Relaxed point defects in SbSr3I3 (I4132)

Each is one defect in a periodic cell, named by the atoms that it adds and removes. Nearby atoms may have rearranged, and its site needn't be the most stable one. Unless it was free, the lattice is the bulk crystal's, which may come from another functional.

Te in place of one I atom (I23Sb8Sr24Te, charge +1), relaxed in r2SCAN:
56
Lattice="0 0 -13.4296 0 13.4296 0 13.4296 0 0" pbc="T T T"
Sb 1.678 1.985 -12.058
Sr 5.035 1.699 -11.955
Sr 1.658 11.892 -11.854
Sr 11.751 1.882 -11.772
Sr 8.466 5.069 -11.788
I 1.673 8.533 -11.812
I 5 11.774 -11.823
I 11.747 11.85 -11.837
I 8.393 1.645 -11.719
I 8.312 8.467 -11.745
I 5.058 5.046 -11.612
Sb 11.721 5.113 -11.599
Sr 11.661 8.363 -11.64
Sr 1.547 5.303 -11.281
Sb 1.679 11.97 -8.615
Sr 1.699 1.78 -8.536
I 5.037 1.763 -8.493
I 4.985 8.418 -8.467
I 8.394 11.814 -8.456
I 11.788 1.751 -8.417
Sr 11.662 5.214 -8.365
Sb 11.757 8.483 -8.383
Sr 1.559 8.678 -8.416
Sr 11.818 11.741 -8.447
Sr 4.969 11.805 -8.384
I 8.316 5.045 -8.322
Sr 8.478 8.421 -8.285
I 1.653 5.138 -8.054
Sr 1.798 11.77 -5.322
I 1.686 1.735 -5.176
I 8.474 1.673 -5.108
I 1.679 8.438 -5.083
Sr 11.645 8.432 -5.108
Sr 5.142 8.464 -5.075
Sr 8.31 11.643 -5.063
Sb 5.03 11.74 -5.127
I 11.803 11.823 -5.059
Sr 5.126 1.568 -5.008
I 4.979 5.012 -4.966
Sb 8.393 8.383 -5.025
I 11.787 5.045 -4.938
Sr 8.387 5.126 -4.868
Sr 1.81 1.207 -1.947
Sr 5.125 11.72 -1.857
Sb 5.066 1.526 -1.758
Sr 8.4 8.225 -1.768
I 1.704 11.411 -1.781
I 11.728 1.539 -1.688
Sr 8.32 1.715 -1.712
I 5.003 8.294 -1.686
I 11.809 8.323 -1.655
I 8.469 11.68 -1.687
Sr 5.073 4.805 -1.58
Sb 8.393 4.967 -1.61
Sr 11.714 4.937 -1.448
Te 1.679 4.068 -0.712

Te in place of one I atom (I23Sb8Sr24Te, atomic moments summing to 0.4 μB), relaxed in r2SCAN:
56
Lattice="0 0 -13.4296 0 13.4296 0 13.4296 0 0" pbc="T T T"
Sr 1.577 4.946 -11.892
Sr 4.934 1.677 -11.818
Sr 11.844 1.737 -11.759
Sr 8.421 4.993 -11.78
Sb 11.672 5.005 -11.8
I 1.678 8.41 -11.774
I 5.058 11.729 -11.756
I 11.712 11.729 -11.784
I 8.391 1.613 -11.688
Sb 1.672 1.653 -11.724
I 5.043 5.037 -11.672
Sr 11.735 8.284 -11.68
I 8.354 8.38 -11.739
Sr 1.671 11.831 -11.679
Sr 1.682 1.6 -8.475
Sr 11.736 5.138 -8.514
I 5.073 1.705 -8.374
I 11.723 1.684 -8.38
I 8.362 5.005 -8.362
I 1.673 5.053 -8.442
I 5.039 8.373 -8.416
Sb 11.745 8.393 -8.422
Sr 1.578 8.502 -8.412
Sr 11.854 11.652 -8.399
Sb 1.68 11.764 -8.411
I 8.397 11.769 -8.411
Sr 8.49 8.388 -8.281
Sr 4.936 11.754 -8.296
I 1.673 1.695 -5.061
I 11.752 4.99 -5.09
I 1.683 8.37 -5.055
Sr 11.666 8.377 -5.149
Sr 1.79 11.751 -5.147
I 8.432 1.654 -5.032
I 5.066 5.027 -5.049
Sb 8.399 8.362 -5.021
Sr 5.131 8.482 -5.028
Sr 8.309 11.625 -5.029
Sb 5.058 11.751 -5.039
I 11.76 11.765 -5.015
Sr 5.049 1.583 -4.928
Sr 8.408 5.112 -4.919
Sr 8.39 8.266 -1.769
Sr 5.056 11.854 -1.781
I 11.746 1.585 -1.687
Sb 5.113 1.707 -1.655
Te 1.696 5.016 -1.681
Sr 11.875 4.996 -1.653
I 11.739 8.406 -1.699
I 1.695 11.79 -1.702
Sr 8.361 1.699 -1.642
Sr 1.785 1.802 -1.593
Sr 4.936 4.989 -1.648
Sb 8.407 4.961 -1.609
I 5.042 8.427 -1.643
I 8.435 11.705 -1.645

Te in place of one I atom (I47Sb16Sr48Te, charge -1), relaxed in r2SCAN:
112
Lattice="-13.4296 -13.4296 0 -13.4296 0 -13.4296 0 -13.4296 -13.4296" pbc="T T T"
Sb -25.18 -25.179 -25.182
I -21.824 -21.793 -25.166
I -18.487 -18.443 -25.177
I -15.134 -15.105 -25.195
Sr -11.748 -11.856 -21.916
I -21.798 -25.167 -21.828
I -25.161 -21.821 -21.81
I -18.481 -21.84 -21.824
I -21.823 -18.48 -21.838
Sb -15.112 -18.461 -21.826
Sr -15.005 -15.211 -21.824
I -18.462 -15.088 -21.843
Sb -11.751 -15.113 -21.818
I -15.131 -11.751 -21.806
Sr -18.365 -18.47 -21.724
Sr -15.211 -18.463 -18.573
Sr -11.647 -15.098 -18.552
I -18.447 -25.184 -18.492
I -21.825 -21.828 -18.527
I -15.091 -21.839 -18.465
I -25.179 -18.485 -18.453
Sb -18.468 -18.462 -18.468
I -11.748 -18.485 -18.454
Sr -21.731 -18.383 -18.451
Sr -18.567 -15.209 -18.464
Sb -21.823 -15.114 -18.469
Sb -8.39 -15.108 -18.47
I -18.443 -11.753 -18.493
I -11.766 -11.746 -18.501
I -15.101 -8.42 -18.511
Sr -18.482 -21.724 -18.36
I -15.113 -15.084 -18.448
Sr -8.403 -11.841 -18.349
Sr -18.487 -18.576 -15.209
Sr -21.818 -15.007 -15.211
Sr -8.406 -15.001 -15.207
I -15.108 -25.197 -15.137
Sb -18.516 -21.819 -15.113
I -11.749 -21.797 -15.139
I -8.408 -18.468 -15.097
I -21.836 -18.423 -15.084
I -15.096 -18.44 -15.115
I -25.2 -15.125 -15.113
I -18.444 -15.11 -15.09
I -11.771 -15.083 -15.114
I -5.019 -15.113 -15.094
I -15.137 -11.81 -15.111
Sb -8.376 -11.771 -15.106
Sb -21.814 -11.747 -15.111
Sr -18.539 -11.637 -15.104
Sr -5.151 -11.639 -15.109
Sr -8.481 -8.485 -15.108
Sb -18.414 -8.39 -15.115
Te -11.749 -8.375 -15.13
I -15.105 -4.978 -15.107
Sr -15.25 -21.819 -15.015
Sr -11.661 -11.603 -15.017
Sr -15.019 -8.397 -15.019
Sr -21.916 -11.746 -11.854
Sr -8.508 -11.75 -11.86
Sr -11.839 -8.483 -11.903
Sr -18.35 -8.394 -11.866
Sr -4.96 -8.399 -11.867
Sr -11.858 -21.919 -11.762
Sb -15.115 -21.82 -11.759
I -11.732 -18.461 -11.776
I -15.135 -15.114 -11.767
Sr -14.991 -11.64 -11.756
Sr -1.583 -11.648 -11.756
I -11.738 -5 -11.766
Sr -15.111 -18.562 -11.651
I -18.487 -18.44 -11.748
I -21.799 -15.127 -11.747
I -8.369 -15.136 -11.744
Sr -11.752 -14.994 -11.667
I -18.465 -11.775 -11.722
Sb -11.749 -11.769 -11.731
I -5.03 -11.782 -11.728
Sb -15.124 -8.393 -11.734
I -8.363 -8.399 -11.693
Sr -15.101 -5.152 -11.665
Sr -11.754 -1.586 -11.647
Sr -11.748 -11.834 -8.505
Sr -15.094 -8.293 -8.504
Sr -1.683 -8.29 -8.498
Sb -15.108 -18.463 -8.391
Sr -11.852 -18.358 -8.389
Sr -15.003 -15.205 -8.397
I -18.465 -15.093 -8.417
Sb -11.75 -15.104 -8.398
I -15.13 -11.752 -8.366
I -8.365 -11.736 -8.388
I -11.73 -8.383 -8.422
I -5.057 -8.414 -8.397
I -8.393 -5.055 -8.42
Sr -11.855 -4.949 -8.412
Sr -8.497 -15.106 -8.297
Sr -4.934 -5.04 -8.295
Sr -8.497 -1.679 -8.29
Sr -11.65 -15.12 -5.144
I -8.406 -8.394 -5.063
Sr -1.769 -5.053 -5.122
I -15.109 -15.095 -5.023
I -11.772 -11.733 -5.036
Sb -5.034 -5.036 -5.042
Sr -8.289 -4.933 -5.042
Sr -5.137 -1.779 -5.034
Sr -8.39 -11.855 -4.939
Sr -5.017 -8.294 -4.929
Sr -5.019 -5.144 -1.78
Sr -8.25 -8.49 -1.684
Sr -11.643 -11.743 -1.582
